Relaxed structures from a DFT study of O3 adsorbed on Rh(211)

They can include metastable forms and reference structures, such as a clean host or a free molecule. Learned potentials proposed many of the starting structures, and made any amorphous part.

A slab (O3Rh72), relaxed in rev-vdW-DF2 with the first 36 atoms held:
75
Lattice="10.4379 0 0 -2.0876 10.227 0 0 0 25" pbc="T T F"
Rh 9.394 0.852 6
Rh 7.307 2.557 6
Rh 5.219 4.261 6
Rh 3.131 5.966 6
Rh 1.044 7.67 6
Rh -1.044 9.375 6
Rh 3.479 0 6.778
Rh 1.392 1.704 6.778
Rh -0.696 3.409 6.778
Rh 7.654 5.114 6.778
Rh 5.567 6.818 6.778
Rh 3.479 8.523 6.778
Rh 5.915 0.852 7.556
Rh 3.827 2.557 7.556
Rh 1.74 4.261 7.556
Rh -0.348 5.966 7.556
Rh 8.002 7.67 7.556
Rh 5.915 9.375 7.556
Rh 0 0 8.334
Rh 8.35 1.704 8.334
Rh 6.263 3.409 8.334
Rh 4.175 5.114 8.334
Rh 2.088 6.818 8.334
Rh 0 8.523 8.334
Rh 2.436 0.852 9.112
Rh 0.348 2.557 9.112
Rh 8.698 4.261 9.112
Rh 6.611 5.966 9.112
Rh 4.523 7.67 9.112
Rh 2.436 9.375 9.112
Rh 6.959 0 9.89
Rh 4.871 1.704 9.89
Rh 2.783 3.409 9.89
Rh 0.696 5.114 9.89
Rh -1.392 6.818 9.89
Rh 6.959 8.523 9.89
Rh 9.39 0.843 10.65
Rh 7.302 2.538 10.645
Rh 1.038 7.661 10.649
Rh -1.065 9.366 10.649
Rh 5.204 4.241 10.662
Rh 3.129 5.94 10.66
Rh 1.368 1.684 11.403
Rh 9.725 3.386 11.398
Rh 7.637 5.088 11.392
Rh 5.564 6.792 11.387
Rh 3.477 8.487 11.43
Rh 1.372 10.207 11.406
Rh 5.915 0.848 12.177
Rh 3.819 2.558 12.181
Rh 1.713 4.274 12.191
Rh -0.355 5.97 12.161
Rh 8.009 7.668 12.191
Rh 5.889 9.337 12.197
Rh 10.433 0.006 13.031
Rh 8.35 1.688 13.035
Rh 6.279 3.4 13.021
Rh 4.213 5.129 13.033
Rh 2.049 6.829 12.991
Rh -0.017 8.536 13.012
Rh 2.436 0.881 13.707
Rh 0.348 2.569 13.706
Rh 8.669 4.211 13.675
Rh 6.683 5.971 13.699
Rh 2.411 9.387 13.706
Rh 4.48 7.633 13.811
Rh 4.846 1.673 14.413
Rh 2.742 3.423 14.447
Rh 6.942 8.498 14.419
Rh 4.838 10.199 14.42
Rh 0.664 5.069 14.515
Rh 9.022 6.843 14.515
O 4.122 5.174 15.052
O 3.836 6.535 15.356
O -0.22 6.146 15.779

A slab (O3Rh72), relaxed in rev-vdW-DF2 with the first 36 atoms held:
75
Lattice="10.4379 0 0 -2.0876 10.227 0 0 0 25" pbc="T T F"
Rh 9.394 0.852 6
Rh 7.307 2.557 6
Rh 5.219 4.261 6
Rh 3.131 5.966 6
Rh 1.044 7.67 6
Rh -1.044 9.375 6
Rh 3.479 0 6.778
Rh 1.392 1.704 6.778
Rh -0.696 3.409 6.778
Rh 7.654 5.114 6.778
Rh 5.567 6.818 6.778
Rh 3.479 8.523 6.778
Rh 5.915 0.852 7.556
Rh 3.827 2.557 7.556
Rh 1.74 4.261 7.556
Rh -0.348 5.966 7.556
Rh 8.002 7.67 7.556
Rh 5.915 9.375 7.556
Rh 0 0 8.334
Rh 8.35 1.704 8.334
Rh 6.263 3.409 8.334
Rh 4.175 5.114 8.334
Rh 2.088 6.818 8.334
Rh 0 8.523 8.334
Rh 2.436 0.852 9.112
Rh 0.348 2.557 9.112
Rh 8.698 4.261 9.112
Rh 6.611 5.966 9.112
Rh 4.523 7.67 9.112
Rh 2.436 9.375 9.112
Rh 6.959 0 9.89
Rh 4.871 1.704 9.89
Rh 2.783 3.409 9.89
Rh 0.696 5.114 9.89
Rh -1.392 6.818 9.89
Rh 6.959 8.523 9.89
Rh 9.385 0.832 10.657
Rh 7.292 2.539 10.66
Rh 5.201 4.248 10.657
Rh 3.119 5.953 10.654
Rh 1.033 7.657 10.655
Rh -1.054 9.36 10.654
Rh 1.381 1.681 11.399
Rh 9.725 3.384 11.396
Rh 7.634 5.091 11.396
Rh 5.546 6.803 11.399
Rh 3.46 8.504 11.399
Rh 1.377 10.204 11.399
Rh 5.911 0.848 12.198
Rh 3.84 2.543 12.204
Rh 1.746 4.257 12.178
Rh -0.348 5.966 12.177
Rh 7.997 7.675 12.178
Rh 5.899 9.385 12.204
Rh 0.005 0.003 13.037
Rh 8.349 1.698 13.029
Rh 6.258 3.408 13.027
Rh 4.177 5.119 13.037
Rh 2.088 6.819 13.038
Rh 0.001 8.524 13.038
Rh 2.438 0.849 13.696
Rh 0.333 2.552 13.691
Rh 8.692 4.253 13.693
Rh 6.609 5.951 13.691
Rh 4.52 7.671 13.696
Rh 2.424 9.36 13.695
Rh 2.73 3.385 14.412
Rh 0.66 5.071 14.414
Rh 9.012 6.774 14.414
Rh 6.946 8.465 14.412
Rh 4.825 1.711 14.481
Rh 4.887 10.185 14.483
O 6.843 0.114 16.403
O 5.037 1.636 16.402
O 5.743 0.646 17.093

A slab (O3Rh72), relaxed in rev-vdW-DF2 with the first 36 atoms held:
75
Lattice="10.4379 0 0 -2.0876 10.227 0 0 0 25" pbc="T T F"
Rh 9.394 0.852 6
Rh 7.307 2.557 6
Rh 5.219 4.261 6
Rh 3.131 5.966 6
Rh 1.044 7.67 6
Rh -1.044 9.375 6
Rh 3.479 0 6.778
Rh 1.392 1.704 6.778
Rh -0.696 3.409 6.778
Rh 7.654 5.114 6.778
Rh 5.567 6.818 6.778
Rh 3.479 8.523 6.778
Rh 5.915 0.852 7.556
Rh 3.827 2.557 7.556
Rh 1.74 4.261 7.556
Rh -0.348 5.966 7.556
Rh 8.002 7.67 7.556
Rh 5.915 9.375 7.556
Rh 0 0 8.334
Rh 8.35 1.704 8.334
Rh 6.263 3.409 8.334
Rh 4.175 5.114 8.334
Rh 2.088 6.818 8.334
Rh 0 8.523 8.334
Rh 2.436 0.852 9.112
Rh 0.348 2.557 9.112
Rh 8.698 4.261 9.112
Rh 6.611 5.966 9.112
Rh 4.523 7.67 9.112
Rh 2.436 9.375 9.112
Rh 6.959 0 9.89
Rh 4.871 1.704 9.89
Rh 2.783 3.409 9.89
Rh 0.696 5.114 9.89
Rh -1.392 6.818 9.89
Rh 6.959 8.523 9.89
Rh 7.297 2.547 10.644
Rh 1.037 7.657 10.641
Rh 9.392 0.822 10.674
Rh 5.199 4.249 10.652
Rh 3.119 5.948 10.653
Rh -1.066 9.362 10.669
Rh 1.381 1.681 11.397
Rh 9.725 3.382 11.401
Rh 7.632 5.094 11.404
Rh 5.545 6.798 11.402
Rh 3.463 8.499 11.402
Rh 1.372 10.202 11.401
Rh 5.914 0.855 12.161
Rh 3.833 2.542 12.198
Rh 1.743 4.252 12.182
Rh -0.348 5.966 12.173
Rh 7.995 7.666 12.184
Rh 5.893 9.386 12.196
Rh 8.338 1.715 12.998
Rh 6.254 3.405 13.014
Rh 4.18 5.121 13.029
Rh 2.084 6.809 13.027
Rh 0.02 8.508 13.005
Rh 0.017 0.017 13.128
Rh 2.49 0.857 13.72
Rh 0.345 2.593 13.705
Rh 8.686 4.263 13.701
Rh 6.604 5.966 13.7
Rh 4.529 7.681 13.704
Rh 2.415 9.323 13.679
Rh 2.772 3.391 14.42
Rh 0.671 5.084 14.414
Rh 9.034 6.766 14.413
Rh 4.842 1.719 14.518
Rh 6.94 8.5 14.464
Rh 4.85 10.202 14.511
O 0.337 0.276 15.098
O 6.041 1.033 15.783
O 7.944 9.515 15.762

A slab (O3Rh72), relaxed in rev-vdW-DF2 with the first 36 atoms held:
75
Lattice="10.4379 0 0 -2.0876 10.227 0 0 0 25" pbc="T T F"
Rh 9.394 0.852 6
Rh 7.307 2.557 6
Rh 5.219 4.261 6
Rh 3.131 5.966 6
Rh 1.044 7.67 6
Rh -1.044 9.375 6
Rh 3.479 0 6.778
Rh 1.392 1.704 6.778
Rh -0.696 3.409 6.778
Rh 7.654 5.114 6.778
Rh 5.567 6.818 6.778
Rh 3.479 8.523 6.778
Rh 5.915 0.852 7.556
Rh 3.827 2.557 7.556
Rh 1.74 4.261 7.556
Rh -0.348 5.966 7.556
Rh 8.002 7.67 7.556
Rh 5.915 9.375 7.556
Rh 0 0 8.334
Rh 8.35 1.704 8.334
Rh 6.263 3.409 8.334
Rh 4.175 5.114 8.334
Rh 2.088 6.818 8.334
Rh 0 8.523 8.334
Rh 2.436 0.852 9.112
Rh 0.348 2.557 9.112
Rh 8.698 4.261 9.112
Rh 6.611 5.966 9.112
Rh 4.523 7.67 9.112
Rh 2.436 9.375 9.112
Rh 6.959 0 9.89
Rh 4.871 1.704 9.89
Rh 2.783 3.409 9.89
Rh 0.696 5.114 9.89
Rh -1.392 6.818 9.89
Rh 6.959 8.523 9.89
Rh 9.385 0.834 10.652
Rh 7.292 2.537 10.653
Rh 5.202 4.248 10.651
Rh 3.113 5.951 10.654
Rh 1.03 7.656 10.654
Rh -1.055 9.36 10.651
Rh 1.384 1.682 11.405
Rh 9.729 3.381 11.403
Rh 7.632 5.09 11.399
Rh 5.549 6.807 11.395
Rh 3.459 8.504 11.397
Rh 1.372 10.211 11.402
Rh 5.896 0.861 12.2
Rh 3.838 2.554 12.22
Rh 1.755 4.249 12.209
Rh -0.346 5.962 12.177
Rh 8 7.675 12.176
Rh 5.911 9.389 12.188
Rh 0.007 0.008 13.038
Rh 8.345 1.689 13.009
Rh 6.256 3.413 13.019
Rh 4.18 5.125 13.006
Rh 2.094 6.812 13.034
Rh -0.004 8.525 13.04
Rh 2.452 0.83 13.7
Rh 0.332 2.559 13.687
Rh 8.682 4.257 13.695
Rh 6.608 5.961 13.692
Rh 4.525 7.688 13.694
Rh 2.401 9.331 13.679
Rh 0.627 5.089 14.415
Rh 9.011 6.783 14.411
Rh 6.932 8.482 14.416
Rh 2.724 3.455 14.469
Rh 4.884 10.164 14.505
Rh 4.944 1.701 14.597
O 6.175 0.94 15.841
O 4.1 3.069 15.953
O 2.804 2.716 16.33

A slab (O3Rh72), relaxed in rev-vdW-DF2 with the first 36 atoms held:
75
Lattice="10.4379 0 0 -2.0876 10.227 0 0 0 25" pbc="T T F"
Rh 9.394 0.852 6
Rh 7.307 2.557 6
Rh 5.219 4.261 6
Rh 3.131 5.966 6
Rh 1.044 7.67 6
Rh -1.044 9.375 6
Rh 3.479 0 6.778
Rh 1.392 1.704 6.778
Rh -0.696 3.409 6.778
Rh 7.654 5.114 6.778
Rh 5.567 6.818 6.778
Rh 3.479 8.523 6.778
Rh 5.915 0.852 7.556
Rh 3.827 2.557 7.556
Rh 1.74 4.261 7.556
Rh -0.348 5.966 7.556
Rh 8.002 7.67 7.556
Rh 5.915 9.375 7.556
Rh 0 0 8.334
Rh 8.35 1.704 8.334
Rh 6.263 3.409 8.334
Rh 4.175 5.114 8.334
Rh 2.088 6.818 8.334
Rh 0 8.523 8.334
Rh 2.436 0.852 9.112
Rh 0.348 2.557 9.112
Rh 8.698 4.261 9.112
Rh 6.611 5.966 9.112
Rh 4.523 7.67 9.112
Rh 2.436 9.375 9.112
Rh 6.959 0 9.89
Rh 4.871 1.704 9.89
Rh 2.783 3.409 9.89
Rh 0.696 5.114 9.89
Rh -1.392 6.818 9.89
Rh 6.959 8.523 9.89
Rh 9.383 0.832 10.654
Rh 7.292 2.539 10.655
Rh 5.201 4.247 10.654
Rh 3.118 5.953 10.654
Rh 1.033 7.657 10.657
Rh -1.053 9.359 10.654
Rh 1.378 1.681 11.395
Rh 9.723 3.383 11.397
Rh 7.633 5.09 11.396
Rh 5.547 6.801 11.396
Rh 3.462 8.502 11.399
Rh 1.375 10.206 11.399
Rh 5.914 0.852 12.182
Rh 3.844 2.547 12.21
Rh 1.743 4.256 12.178
Rh -0.347 5.966 12.177
Rh 7.997 7.672 12.177
Rh 5.902 9.389 12.21
Rh 0.003 -0.001 13.032
Rh 8.351 1.702 13.021
Rh 6.26 3.409 13.022
Rh 4.174 5.116 13.031
Rh 2.089 6.822 13.041
Rh 0.004 8.524 13.041
Rh 2.422 0.846 13.697
Rh 0.336 2.548 13.691
Rh 8.693 4.255 13.69
Rh 6.605 5.952 13.691
Rh 4.521 7.658 13.697
Rh 2.435 9.373 13.695
Rh 2.73 3.382 14.413
Rh 0.659 5.072 14.413
Rh 9.013 6.773 14.413
Rh 6.945 8.464 14.413
Rh 4.823 1.694 14.475
Rh 4.872 10.178 14.477
O 7.192 0.545 16.296
O 5.346 2.016 16.309
O 6.64 1.754 16.775
